Relaxed structures: R-3m SrSn2As2(0001) on Pnma YScO3(110)

7 cells of SrSn2As2(0001) on 2 of YScO3(110), with [5-4-10] along [001]; the film is strained by +0.5% and −3.2% in the plane and +1.7% along its normal. The learned potential PET-MAD placed the film on the substrate, for up to three pairs of terminations. DFT then relaxed up to 6 Å on each side of the interface, with the rest of the substrate held and the rest of the film rigid, and the same atoms of each slab alone.

The interface (28 As, 96 O, 32 Sc, 28 Sn, 14 Sr and 32 Y atoms), relaxed in r2SCAN+rVV10:
230
Lattice="-10.8338 0 0 -5.4169 -9.7409 0 0 0 50.4" pbc="T T F"
Y -10.9 -9.234 7.003
Y -5.483 -9.234 7.003
O -9.964 -1.461 7.09
O -4.547 -1.461 7.09
O -12.98 -9.452 7.17
O -7.563 -9.452 7.17
O -11.555 -7.115 7.504
O -6.138 -7.115 7.504
Sc -13.368 -7.654 8.171
Sc -7.951 -7.654 8.171
Sc -10.744 -2.869 8.201
Sc -5.327 -2.869 8.201
O -15.152 -8.819 8.76
O -9.735 -8.819 8.76
Y -8.34 -0.958 8.878
Y -2.923 -0.958 8.878
O -8.781 -5.993 8.956
O -3.364 -5.993 8.956
O -11.68 -4.328 9.284
O -6.263 -4.328 9.284
O -9.17 -3.018 9.336
O -3.753 -3.018 9.336
O -11.589 -1.462 9.397
O -6.172 -1.462 9.397
Y -10.835 -6.389 9.489
Y -5.418 -6.389 9.489
O -12.514 -8.376 9.828
O -7.097 -8.376 9.828
Sc -8.068 -4.561 10.258
Sc -2.651 -4.561 10.258
Sc -10.834 -9.437 10.475
Sc -5.417 -9.437 10.475
O -9.188 -0.772 10.976
O -3.771 -0.772 10.976
O -10.143 -7.656 11.3
O -4.726 -7.656 11.3
Y -10.721 -2.823 11.261
Y -5.304 -2.823 11.261
O -12.497 -6.005 11.479
O -7.08 -6.005 11.479
O -9.735 -4.797 11.588
O -4.318 -4.797 11.588
Y -13.441 -7.997 11.85
Y -8.024 -7.997 11.85
O -7.421 -3.138 11.784
O -2.004 -3.138 11.784
O -6.468 -0.264 12.122
O -1.051 -0.264 12.122
Sc -10.834 -6.229 12.679
Sc -5.417 -6.229 12.679
Sc -8.125 -1.359 12.679
Sc -2.708 -1.359 12.679
O -9.809 -2.436 13.259
O -4.392 -2.436 13.259
Y -8.228 -4.419 13.541
Y -2.811 -4.419 13.541
O -14.244 -9.312 13.572
O -8.827 -9.312 13.572
O -11.859 -7.69 13.788
O -6.442 -7.69 13.788
O -9.151 -6.445 13.883
O -3.734 -6.445 13.883
Y -10.936 -9.716 14.13
Y -5.519 -9.716 14.13
O -11.536 -4.824 14.1
O -6.119 -4.824 14.1
O -7.1 -1.958 14.412
O -1.683 -1.958 14.412
Sc -13.542 -7.906 14.993
Sc -8.125 -7.906 14.993
Sc -10.834 -3.035 14.993
Sc -5.417 -3.035 14.993
O -9.151 -4.112 15.573
O -3.734 -4.112 15.573
Y -10.731 -6.095 15.855
Y -5.314 -6.095 15.855
O -10.132 -1.247 15.886
O -4.715 -1.247 15.886
O -12.517 -9.366 16.102
O -7.1 -9.366 16.102
O -15.225 -8.121 16.197
O -9.809 -8.121 16.197
O -12.84 -6.5 16.413
O -7.423 -6.5 16.413
Y -8.023 -1.652 16.444
Y -2.606 -1.652 16.444
O -11.859 -3.635 16.726
O -6.442 -3.635 16.726
Sc -10.834 -9.582 17.307
Sc -5.417 -9.582 17.307
Sc -8.125 -4.712 17.307
Sc -2.708 -4.712 17.307
O -9.808 -5.789 17.887
O -4.392 -5.789 17.887
Y -13.645 -7.772 18.169
Y -8.228 -7.772 18.169
O -8.827 -2.924 18.2
O -3.41 -2.924 18.2
O -6.442 -1.302 18.416
O -1.025 -1.302 18.416
O -9.151 -0.057 18.511
O -3.734 -0.057 18.511
O -11.536 -8.176 18.727
O -6.119 -8.176 18.727
Y -10.936 -3.328 18.758
Y -5.519 -3.328 18.758
O -12.517 -5.311 19.04
O -7.1 -5.311 19.04
Sc -10.834 -6.388 19.62
Sc -5.417 -6.388 19.62
Sc -8.125 -1.518 19.62
Sc -2.708 -1.518 19.62
O -14.603 -7.478 20.192
O -9.19 -7.487 20.192
Y -5.316 -9.515 20.434
Y -10.731 -9.462 20.473
O -10.126 -4.641 20.547
O -4.704 -4.596 20.524
O -12.432 -2.965 20.7
O -7.018 -2.937 20.735
O -9.785 -1.773 20.818
O -4.353 -1.703 20.868
Y -13.426 -4.938 21.043
O -7.428 -0.088 20.996
O -2.031 -0.087 20.984
Y -7.993 -4.918 21.091
O -11.924 -6.99 21.284
O -6.499 -6.933 21.317
Sc -13.569 -8.073 21.849
Sc -8.103 -8.056 21.805
Sc -5.333 -3.185 22.047
Sc -10.786 -3.214 22.05
O -15.21 -9.169 22.433
O -9.851 -8.971 22.558
Y -8.132 -1.411 22.749
Y -2.726 -1.317 22.834
O -14.255 -6.276 22.946
O -8.807 -6.352 23.05
O -11.881 -4.77 22.972
O -6.427 -4.712 22.971
O -8.939 -3.496 22.972
O -3.517 -3.419 23.011
Y -10.996 -6.806 23.274
O -11.519 -1.805 23.345
O -6.055 -1.726 23.326
Y -5.596 -6.811 23.399
O -6.977 -8.745 23.454
O -12.427 -8.62 23.547
Sc -13.463 -4.838 24.115
Sc -10.657 -0.15 24.134
Sc -7.936 -4.822 24.196
Sc -5.356 -0.106 24.212
O -8.815 -0.697 24.713
O -3.527 -0.551 24.761
O -4.802 -8.11 25.017
Y -8.255 -8.143 25.075
O -7.061 -6.309 25.139
O -10.415 -7.832 25.303
O -12.659 -6.238 25.344
Y -13.598 -8.386 25.351
Sn -11.015 -6.185 26.692
Sn -7.215 -4.409 27.599
Sn -3.128 -2.995 27.565
Sn -10.288 -1.565 27.643
Sn -6.315 -0.341 27.613
Sn -4.21 -7.006 27.789
Sn -7.776 -8.533 28.041
As -12.432 -7.63 28.738
As -4.827 -4.687 29.036
As -11.733 -3.402 29.016
As -7.909 -2.049 29.002
As -4.028 -0.732 29.008
As -8.621 -6.218 29.087
As -5.456 -9.004 29.222
Sr -13.225 -5.286 30.916
Sr -13.954 -9.451 31.027
Sr -10.143 -8.058 30.978
Sr -9.411 -3.907 30.976
Sr -1.645 -1.148 31.037
Sr -6.28 -6.655 31.069
Sr -5.548 -2.497 31.079
As -7.8 -8.544 33.008
As -14.765 -7.152 33.008
As -10.896 -5.761 33.008
As -7.027 -4.369 33.008
As -3.157 -2.978 33.008
As -10.122 -1.586 33.008
As -6.253 -0.195 33.008
Sn -5.478 -9.004 34.387
Sn -12.442 -7.613 34.387
Sn -8.573 -6.221 34.387
Sn -4.704 -4.83 34.387
Sn -11.668 -3.438 34.387
Sn -7.799 -2.046 34.387
Sn -3.93 -0.655 34.387
Sn -13.981 -9.477 36.67
Sn -10.111 -8.086 36.67
Sn -6.242 -6.694 36.67
Sn -13.207 -5.303 36.67
Sn -9.338 -3.911 36.67
Sn -5.469 -2.52 36.67
Sn -1.599 -1.128 36.67
As -7.79 -8.548 38.054
As -14.754 -7.156 38.054
As -10.885 -5.765 38.054
As -7.016 -4.373 38.054
As -3.146 -2.982 38.054
As -10.111 -1.59 38.054
As -6.242 -0.199 38.054
Sr -5.446 -9.026 40.056
Sr -12.41 -7.634 40.056
Sr -8.541 -6.243 40.056
Sr -4.672 -4.851 40.056
Sr -11.637 -3.46 40.056
Sr -7.767 -2.068 40.056
Sr -3.898 -0.676 40.056
As -13.939 -9.504 42.006
As -10.07 -8.112 42.006
As -6.201 -6.72 42.006
As -13.165 -5.329 42.006
As -9.296 -3.937 42.006
As -5.427 -2.546 42.006
As -1.558 -1.154 42.006
Sn -7.733 -8.582 43.416
Sn -14.698 -7.191 43.416
Sn -10.828 -5.799 43.416
Sn -6.959 -4.408 43.416
Sn -3.09 -3.016 43.416
Sn -10.054 -1.625 43.416
Sn -6.185 -0.233 43.416

The strained slab of R-3m SrSn2As2(0001) alone (28 As, 28 Sn and 14 Sr atoms), relaxed in r2SCAN+rVV10:
70
Lattice="-10.8338 0 0 -5.4169 -9.7409 0 0 0 28.8" pbc="T T F"
Sn -7.865 -8.498 6.49
Sn -3.996 -7.107 6.49
Sn -10.96 -5.715 6.49
Sn -7.091 -4.324 6.49
Sn -3.222 -2.933 6.49
Sn -10.187 -1.541 6.49
Sn -6.317 -0.149 6.49
As -5.531 -8.97 7.902
As -12.496 -7.578 7.902
As -8.627 -6.186 7.902
As -4.757 -4.795 7.902
As -11.722 -3.404 7.902
As -7.853 -2.012 7.902
As -3.983 -0.621 7.902
Sr -14.019 -9.448 9.882
Sr -10.149 -8.056 9.882
Sr -6.28 -6.665 9.882
Sr -13.245 -5.273 9.882
Sr -9.376 -3.882 9.882
Sr -5.506 -2.49 9.882
Sr -1.637 -1.099 9.882
As -7.803 -8.534 11.877
As -14.767 -7.142 11.877
As -10.898 -5.75 11.877
As -7.029 -4.359 11.877
As -3.16 -2.967 11.877
As -10.124 -1.576 11.877
As -6.255 -0.184 11.877
Sn -5.48 -8.994 13.256
Sn -12.444 -7.602 13.256
Sn -8.575 -6.211 13.256
Sn -4.706 -4.819 13.256
Sn -11.671 -3.428 13.256
Sn -7.801 -2.036 13.256
Sn -3.932 -0.644 13.256
Sn -13.983 -9.467 15.54
Sn -10.114 -8.075 15.54
Sn -6.245 -6.684 15.54
Sn -13.209 -5.292 15.54
Sn -9.34 -3.901 15.54
Sn -5.471 -2.509 15.54
Sn -1.601 -1.117 15.54
As -7.792 -8.537 16.923
As -14.756 -7.146 16.923
As -10.887 -5.754 16.923
As -7.018 -4.363 16.923
As -3.149 -2.971 16.923
As -10.113 -1.58 16.923
As -6.244 -0.188 16.923
Sr -5.448 -9.015 18.925
Sr -12.413 -7.624 18.925
Sr -8.543 -6.232 18.925
Sr -4.674 -4.841 18.925
Sr -11.639 -3.449 18.925
Sr -7.77 -2.058 18.925
Sr -3.9 -0.666 18.925
As -13.941 -9.493 20.875
As -10.072 -8.101 20.875
As -6.203 -6.71 20.875
As -13.168 -5.318 20.875
As -9.298 -3.927 20.875
As -5.429 -2.535 20.875
As -1.56 -1.144 20.875
Sn -7.735 -8.572 22.285
Sn -14.7 -7.18 22.285
Sn -10.831 -5.789 22.285
Sn -6.961 -4.397 22.285
Sn -3.092 -3.006 22.285
Sn -10.057 -1.614 22.285
Sn -6.188 -0.223 22.285

The interface (28 As, 96 O, 32 Sc, 28 Sn, 14 Sr and 32 Y atoms), relaxed in r2SCAN+rVV10:
230
Lattice="-10.8338 0 0 -5.4169 -9.7409 0 0 0 50.4" pbc="T T F"
O -10.13 -4.105 7.1
O -4.713 -4.105 7.1
O -7.39 -2.464 7.631
O -1.973 -2.464 7.631
Y -8.175 -4.501 7.666
Y -2.758 -4.501 7.666
O -12.35 -6.513 7.81
O -6.933 -6.513 7.81
Sc -10.997 -2.94 8.35
Sc -5.58 -2.94 8.35
Sc -13.678 -7.674 8.629
Sc -8.261 -7.674 8.629
O -14.912 -9.241 8.849
O -9.495 -9.241 8.849
O -9.041 -5.954 9.319
O -3.624 -5.954 9.319
Y -8.155 -1.246 9.331
Y -2.738 -1.246 9.331
O -11.982 -4.269 9.583
O -6.566 -4.269 9.583
Y -11.162 -6.281 9.744
Y -5.745 -6.281 9.744
O -9.281 -3.13 9.684
O -3.864 -3.13 9.684
O -11.468 -1.423 9.845
O -6.051 -1.423 9.845
O -12.437 -8.303 10.052
O -7.02 -8.303 10.052
Sc -10.714 -9.415 10.608
Sc -5.297 -9.415 10.608
Sc -8.237 -4.559 10.782
Sc -2.82 -4.559 10.782
O -9.135 -0.759 11.343
O -3.718 -0.759 11.343
O -10.085 -7.608 11.499
O -4.668 -7.608 11.499
Y -10.758 -2.71 11.577
Y -5.341 -2.71 11.577
O -12.532 -6.032 11.789
O -7.115 -6.032 11.789
O -9.825 -4.734 12.018
O -4.408 -4.734 12.018
O -7.456 -3.145 12.126
O -2.039 -3.145 12.126
Y -13.404 -8.085 12.159
Y -7.987 -8.085 12.159
O -6.439 -0.256 12.409
O -1.022 -0.256 12.409
Sc -10.834 -6.229 13.018
Sc -5.417 -6.229 13.018
Sc -8.125 -1.359 13.018
Sc -2.708 -1.359 13.018
O -9.809 -2.436 13.598
O -4.392 -2.436 13.598
O -14.244 -9.312 13.911
O -8.827 -9.312 13.911
Y -8.228 -4.419 13.88
Y -2.811 -4.419 13.88
O -11.859 -7.69 14.127
O -6.442 -7.69 14.127
O -9.151 -6.445 14.222
O -3.734 -6.445 14.222
O -11.536 -4.824 14.438
O -6.119 -4.824 14.438
Y -10.936 -9.716 14.469
Y -5.519 -9.716 14.469
O -7.1 -1.958 14.751
O -1.683 -1.958 14.751
Sc -13.542 -7.906 15.331
Sc -8.125 -7.906 15.331
Sc -10.834 -3.035 15.331
Sc -5.417 -3.035 15.331
O -9.151 -4.112 15.912
O -3.734 -4.112 15.912
Y -10.731 -6.095 16.194
Y -5.314 -6.095 16.194
O -10.132 -1.247 16.225
O -4.715 -1.247 16.225
O -12.517 -9.366 16.441
O -7.1 -9.366 16.441
O -15.225 -8.121 16.536
O -9.809 -8.121 16.536
O -12.84 -6.5 16.752
O -7.423 -6.5 16.752
Y -8.023 -1.652 16.783
Y -2.606 -1.652 16.783
O -11.859 -3.635 17.065
O -6.442 -3.635 17.065
Sc -10.834 -9.582 17.645
Sc -5.417 -9.582 17.645
Sc -8.125 -4.712 17.645
Sc -2.708 -4.712 17.645
O -9.808 -5.789 18.226
O -4.392 -5.789 18.226
Y -13.645 -7.772 18.508
Y -8.228 -7.772 18.508
O -8.827 -2.924 18.538
O -3.41 -2.924 18.538
O -6.442 -1.302 18.755
O -1.025 -1.302 18.755
O -9.151 -0.057 18.85
O -3.734 -0.057 18.85
O -11.536 -8.176 19.067
O -6.119 -8.176 19.067
Y -10.936 -3.328 19.097
Y -5.519 -3.328 19.097
O -12.517 -5.311 19.379
O -7.1 -5.311 19.379
Sc -10.834 -6.388 19.959
Sc -5.417 -6.388 19.959
Sc -8.125 -1.518 19.959
Sc -2.708 -1.518 19.959
O -14.564 -7.467 20.572
O -9.146 -7.482 20.566
Y -10.696 -9.399 20.838
Y -5.289 -9.405 20.834
O -10.174 -4.598 20.862
O -4.75 -4.602 20.866
O -7.123 -3.008 20.997
O -1.704 -3.003 21.006
O -9.837 -1.719 21.183
O -4.416 -1.719 21.188
Y -13.457 -5.047 21.39
Y -8.06 -5.042 21.371
O -7.388 -0.129 21.423
O -1.974 -0.142 21.448
O -11.843 -6.985 21.637
O -6.438 -6.966 21.643
Sc -5.504 -3.195 22.205
Sc -10.944 -3.197 22.252
Sc -13.433 -8.088 22.36
Sc -8.014 -8.099 22.367
O -15.151 -9.153 22.927
O -9.725 -9.205 22.966
O -8.811 -6.349 23.111
Y -8.408 -1.439 23.127
O -14.161 -6.323 23.159
Y -2.975 -1.445 23.217
O -12.004 -4.651 23.286
O -6.553 -4.641 23.34
O -9.212 -3.495 23.372
O -3.83 -3.478 23.405
Y -5.429 -6.576 23.643
Y -10.922 -6.566 23.668
O -6.321 -1.805 23.702
O -11.69 -1.794 23.759
O -12.216 -8.346 24.026
O -6.789 -8.322 24.025
Sc -8.331 -4.917 24.488
Sc -5.531 -0.104 24.48
Sc -0.059 -0.069 24.49
Sc -2.846 -4.82 24.583
O -9.387 -1.262 25.047
O -4.119 -1.313 25.115
O -10.065 -5.269 25.324
O -4.651 -5.253 25.34
Y -5.508 -3.241 25.299
Y -10.72 -3.145 25.482
O -12.761 -3.704 25.99
O -7.456 -4.019 26.073
Sn -8.555 -8.714 27.27
Sn -4.638 -7.327 27.288
Sn -11.804 -6.181 27.411
Sn -0.464 -0.701 27.406
Sn -3.423 -3.194 27.486
Sn -7.007 -0.354 27.54
Sn -7.834 -4.393 28.024
As -10.346 -4.079 28.549
As -7.006 -6.812 28.654
As -14.733 -9.509 28.886
As -10.935 -8.277 28.939
As -3.156 -5.445 28.943
As -6.271 -2.555 28.991
As -2.522 -1.151 28.993
Sr -9.455 -6.329 30.787
Sr -8.715 -2.119 30.845
Sr -6.318 -9.04 30.851
Sr -13.272 -7.682 30.9
Sr -5.524 -4.903 30.882
Sr -12.502 -3.525 30.865
Sr -4.819 -0.729 30.946
As -8.685 -8.597 32.857
As -4.816 -7.206 32.857
As -11.78 -5.814 32.857
As -7.911 -4.423 32.857
As -4.042 -3.031 32.857
As -11.007 -1.639 32.857
As -7.137 -0.248 32.857
Sn -14.877 -9.528 34.236
Sn -11.008 -8.137 34.236
Sn -7.139 -6.745 34.236
Sn -3.27 -5.354 34.236
Sn -10.234 -3.962 34.236
Sn -6.365 -2.571 34.236
Sn -2.496 -1.179 34.236
Sn -6.374 -9.055 36.52
Sn -13.338 -7.664 36.52
Sn -9.469 -6.272 36.52
Sn -5.6 -4.881 36.52
Sn -12.565 -3.489 36.52
Sn -8.695 -2.098 36.52
Sn -4.826 -0.706 36.52
As -8.696 -8.593 37.903
As -4.827 -7.202 37.903
As -11.791 -5.81 37.903
As -7.922 -4.419 37.903
As -4.053 -3.027 37.903
As -11.018 -1.635 37.903
As -7.148 -0.244 37.903
Sr -14.909 -9.507 39.905
Sr -11.04 -8.115 39.905
Sr -7.17 -6.724 39.905
Sr -3.301 -5.332 39.905
Sr -10.266 -3.941 39.905
Sr -6.397 -2.549 39.905
Sr -2.527 -1.158 39.905
As -6.416 -9.029 41.855
As -13.38 -7.638 41.855
As -9.511 -6.246 41.855
As -5.642 -4.855 41.855
As -12.606 -3.463 41.855
As -8.737 -2.071 41.855
As -4.868 -0.68 41.855
Sn -8.753 -8.559 43.265
Sn -4.883 -7.167 43.265
Sn -11.848 -5.776 43.265
Sn -7.979 -4.384 43.265
Sn -4.109 -2.993 43.265
Sn -11.074 -1.601 43.265
Sn -7.205 -0.209 43.265
